Relaxed surfaces of Ag2Al2SeS3 (C2)

Miller indices refer to the conventional cell with roughly a = 12.0 Å, b = 5.8 Å, c = 5.8 Å, beta = 118.1°. A slab's termination, or an adsorbate's site, needn't be the most stable one. Unless it was free, the lattice is the bulk crystal's, which may come from another functional.

A (110) slab (6 Ag, 6 Al, 9 S and 3 Se atoms), relaxed in r2SCAN+rVV10 with the first 8 atoms held:
24
Lattice="5.8325 0 0 -2.8392 5.9434 0 0 0 28.6449" pbc="T T F"
Se 2.993 2.38 12.214
Al 1.487 0.605 12.703
S -0.16 4.743 13.341
Al -1.333 2.919 13.973
S 0.077 1.201 14.361
Ag 1.669 5.147 15.077
S 3.308 3.351 15.839
Ag 1.478 1.67 16.431
Se 2.92 5.163 7.209
S 2.711 1.467 8.161
Al 1.842 3.481 8.318
Al -1.374 5.691 8.902
S -0.053 3.859 9.387
Ag 4.39 1.766 10.021
S 0.324 0.134 10.832
Ag 1.442 4.403 11.359
Se 0.171 5.586 17.232
Al -1.355 3.828 17.71
S -0.173 2.012 18.364
Al 4.432 0.226 19.094
S 2.963 4.337 19.329
Ag 1.868 2.07 19.786
Ag -1.109 5.285 20.598
S 3.571 0.73 21.061

A (001) slab (6 Ag, 6 Al, 9 S and 3 Se atoms), relaxed in r2SCAN+rVV10 with the first 10 atoms held:
24
Lattice="5.7196 0 0 2.8598 5.9335 0 0 0 28.9035" pbc="T T F"
Ag 5.725 4.751 11.461
S 4.397 0.662 12.321
Al 2.97 2.353 12.758
S 4.136 4.186 13.364
Al 0.11 0.086 13.971
S 1.538 1.777 14.407
Ag 5.725 3.622 15.268
Se 7.407 5.582 15.925
Ag 2.865 1.608 16.582
S 4.397 3.453 17.443
S 7.191 3.86 7.255
S 4.157 1.534 8.037
Al 6.156 5.458 8.269
Al 2.935 3.261 8.802
S 4.282 5.049 9.368
Ag 5.541 1.019 10.068
Se 1.7 2.791 10.805
Al 2.971 5.138 17.866
S 1.246 1.065 18.47
Al 5.746 2.852 19.195
S 7.128 4.672 19.447
Ag 3.196 1.002 20.009
Ag 3.076 3.733 20.839
Se 4.997 2.308 21.361

A (11-1) slab (6 Ag, 6 Al, 9 S and 3 Se atoms), relaxed in r2SCAN+rVV10 with the first 8 atoms held:
24
Lattice="6.5867 0 0 -1.5893 6.462 0 0 0 24.9085" pbc="T T F"
S 4.064 0.862 11.283
Ag 0.148 6.289 11.349
Al 4.167 3.109 11.498
S -0.276 3.791 11.67
S 3.022 3.754 13.332
Al 0.864 3.118 13.5
Ag 3.203 6.285 13.5
Se 0.702 0.749 13.625
S -0.036 4.199 6.897
S 3.885 0.551 7.543
Ag 4.609 2.97 7.748
Al 0.331 6.04 7.938
Ag 0.556 3.434 9.227
S 0.554 0.755 9.253
Al 5.005 0.001 9.406
Se 3.147 4.101 9.605
S -0.126 4.033 15.307
Al 0.114 6.27 15.587
S 3.821 0.61 15.731
Ag 3.938 3.312 15.734
Al 3.621 5.892 17.023
Ag 1.217 2.86 17.07
S 0.577 0.413 17.424
Se 3.249 3.959 18.173

A (20-1) slab (6 Ag, 6 Al, 9 S and 3 Se atoms), relaxed in r2SCAN+rVV10 with the first 8 atoms held:
24
Lattice="5.7196 0 0 2.8598 6.0088 0 0 0 28.5779" pbc="T T F"
S 7.257 3.602 12.257
Al 2.97 1.895 12.629
Se 1.687 0 13.278
Al 5.829 4.114 13.926
S 4.397 2.407 14.298
Ag 5.725 0.465 15.292
S 6.996 4.556 15.806
Ag 2.865 2.638 16.321
S 4.463 0.39 7.284
Se 1.647 2.689 7.935
Al 2.629 4.774 8.263
Al 2.983 0.94 8.832
S 4.519 5.123 9.35
Ag 5.976 3.105 10.12
S 4.112 1.447 10.745
Ag 2.876 5.559 11.225
S 1.523 0.713 17.323
Al 5.818 5.02 17.673
Se 4.571 3.1 18.34
Al 5.897 1.238 19.095
S 7.354 5.44 19.295
Ag 2.559 3.167 19.982
Ag 2.8 0.393 20.633
S 0.915 1.704 21.129

A (101) slab (12 Ag, 12 Al, 18 S and 6 Se atoms), relaxed in r2SCAN+rVV10:
48
Lattice="5.7196 0 0 0 15.5268 0 0 0 24.5418" pbc="T T F"
S 1.476 0.289 6.891
Se 1.932 4.471 7.06
S 1.146 12.156 7.153
S 1.493 8.538 7.63
Ag 0.487 2.438 7.776
Al 0.494 14.188 7.83
Ag 0.325 6.162 8.008
Al 0.403 10.342 8.17
Ag 2.588 0.847 9.076
Al 2.871 4.544 9.173
S 4.2 10.294 9.232
Ag 2.643 12.332 9.201
S 4.312 2.764 9.433
S 4.082 6.49 9.436
Al 2.913 8.385 9.36
Se 4.446 14.312 9.368
S 1.527 4.496 11.047
Al 0.038 2.813 11.159
S 1.233 0.874 11.294
Ag 5.696 10.65 11.262
Ag 5.71 6.489 11.417
Se 1.641 8.62 11.362
S 1.434 12.755 11.427
Al 0.01 14.52 11.37
Ag 2.85 5.206 13.124
S 4.294 14.466 13.115
Se 4.501 3.075 13.18
S 4.093 10.82 13.248
Al 2.87 12.701 13.171
Ag 2.837 1.044 13.28
Al 2.898 8.882 13.383
S 4.387 7.198 13.495
S 1.222 5.204 15.106
S 1.452 8.93 15.109
Al 0.054 3.31 15.182
Se 1.586 12.909 15.174
S 1.34 1.401 15.31
Ag 5.503 14.889 15.341
Al 0.011 7.151 15.369
Ag 5.448 10.847 15.465
Al 3.263 1.352 16.372
Ag 3.184 5.532 16.534
Al 3.354 13.033 16.712
Ag 3.347 9.257 16.765
S 4.353 3.156 16.912
S 4.006 15.065 17.389
Se 4.792 7.223 17.482
S 4.336 11.405 17.651

A (110) slab (6 Ag, 6 Al, 9 S and 3 Se atoms), relaxed in r2SCAN+rVV10 with the first 10 atoms held:
24
Lattice="5.8325 0 0 -2.8392 5.9434 0 0 0 28.7256" pbc="T T F"
S 0.077 1.201 11.498
Ag 1.669 5.147 12.214
S 3.308 3.351 12.976
Ag 1.478 1.67 13.568
Se 0.154 5.571 14.365
Al -1.352 3.797 14.854
S -0.16 1.991 15.492
Al 4.5 0.167 16.124
S 3.07 4.392 16.512
Ag 1.669 2.394 17.228
S 0.617 0.041 7.742
Ag 4.677 1.554 8.047
Ag 1.759 4.845 8.992
Se 2.851 2.471 9.417
Al 1.4 0.56 9.74
S -0.2 4.753 10.497
Al -1.343 2.901 11.113
S 3.328 0.606 17.987
Ag -1.461 5.024 18.613
Se 0.054 2.899 19.318
Al 4.466 1.011 19.92
Al 2.018 3.26 20.507
S 2.906 5.266 20.664
S 3.024 1.619 21.481

A (11-1) slab (6 Ag, 6 Al, 9 S and 3 Se atoms), relaxed in r2SCAN+rVV10 with the first 8 atoms held:
24
Lattice="6.5867 0 0 -1.5893 6.462 0 0 0 24.9885" pbc="T T F"
S 3.022 3.754 11.283
Al 0.864 3.118 11.452
Ag 3.203 6.285 11.452
Se 0.702 0.749 11.577
S -0.039 4.004 13.319
Ag 4.221 2.969 13.385
Al 0.064 6.251 13.533
S 3.796 0.471 13.705
S 0.484 0.609 6.848
Se 3.319 3.997 7.409
Ag 1.02 2.757 7.89
Al 3.806 6.249 7.906
Ag -0.16 6.423 9.074
S 3.937 0.808 9.252
Al 4.151 3.071 9.432
S -0.323 3.863 9.682
S 0.484 0.502 15.325
Al 3.348 6.238 15.542
Se 3.073 3.864 15.639
Ag 0.46 3.084 15.725
Al 4.581 2.787 17.084
Ag 0.293 5.81 17.085
S 4.091 0.644 17.426
S -0.297 3.633 18.066

A (100) slab (6 Ag, 6 Al, 9 S and 3 Se atoms), relaxed in r2SCAN+rVV10 with the first 10 atoms held:
24
Lattice="5.7196 0 0 0 5.8325 0 0 0 30.0304" pbc="T T F"
S 1.276 0.077 12.41
Se 4.547 2.993 12.41
Al 0.11 4.5 13.73
Ag 2.865 1.478 13.817
S 1.538 3.308 15.006
S 4.397 5.672 15.025
Ag 0.006 1.669 16.214
Al 2.97 4.48 16.3
Se 1.687 0.154 17.62
S 4.136 3.07 17.62
Se 2.288 5.598 6.834
Ag 0.299 5.277 8.293
Al 2.619 0.948 8.712
S 1.43 2.599 9.655
S 4.366 0.186 9.917
Ag 2.698 4.319 10.993
Al 0.092 1.49 11.091
Al 2.983 1.663 18.945
Ag 0.173 4.28 19.011
S 4.44 0.351 20.099
S 1.644 2.775 20.382
Al 0.483 1.089 21.294
Ag 2.816 5.487 21.75
S 0.835 5.772 23.031

A (100) slab (6 Ag, 6 Al, 9 S and 3 Se atoms), relaxed in r2SCAN+rVV10:
24
Lattice="5.7196 0 0 0 5.8325 0 0 0 30.0492" pbc="T T F"
S 1.864 3.404 6.948
Ag 0.08 2.964 8.452
Al 2.524 4.264 8.754
Se 1.656 0.474 9.554
S 4.068 3.315 10.095
Al 2.971 1.636 11.157
Ag 0.391 4.695 11.161
S 4.384 0.406 12.4
S 1.495 2.797 12.442
Ag 2.77 4.68 13.597
Al 0.027 1.646 13.711
S 1.202 0.231 15.025
Se 4.456 3.147 15.025
Al 0.027 4.649 16.338
Ag 2.77 1.615 16.452
S 4.384 0.056 17.649
S 1.495 3.497 17.608
Ag 0.391 1.6 18.888
Al 2.971 4.659 18.892
S 4.068 2.979 19.955
Se 1.656 5.821 20.495
Al 2.524 2.03 21.295
Ag 0.08 3.33 21.597
S 1.864 2.891 23.102

A (001) slab (8 Ag, 8 Al, 12 S and 4 Se atoms), relaxed in r2SCAN+rVV10 with the first 11 atoms held:
32
Lattice="5.7196 0 0 2.8598 5.9335 0 0 0 34.0249" pbc="T T F"
Al 0.11 0.086 13.971
S 1.538 1.777 14.407
Ag 5.725 3.622 15.268
Se 7.407 5.582 15.925
Ag 2.865 1.608 16.582
S 4.397 3.453 17.443
Al 2.97 5.144 17.879
S 1.276 1.044 18.486
Al 5.829 2.877 19.092
S 7.257 4.568 19.528
Ag 2.865 0.479 20.389
S 7.166 3.846 7.254
S 4.148 1.527 8.031
Al 6.141 5.452 8.267
Al 2.922 3.252 8.791
S 4.252 5.056 9.346
Ag 5.512 1.023 10.079
Se 1.7 2.775 10.8
Ag 5.729 4.733 11.391
S 4.379 0.658 12.33
Al 2.966 2.363 12.763
S 4.148 4.194 13.352
Se 4.544 2.442 21.035
Ag 2.847 4.392 21.715
S 1.536 0.285 22.585
Al 5.823 1.974 22.981
S 6.96 3.831 23.603
Al 5.746 5.62 24.333
S 4.265 1.51 24.568
Ag 3.192 3.769 25.143
Ag 5.93 0.571 25.964
Se 4.989 5.08 26.497
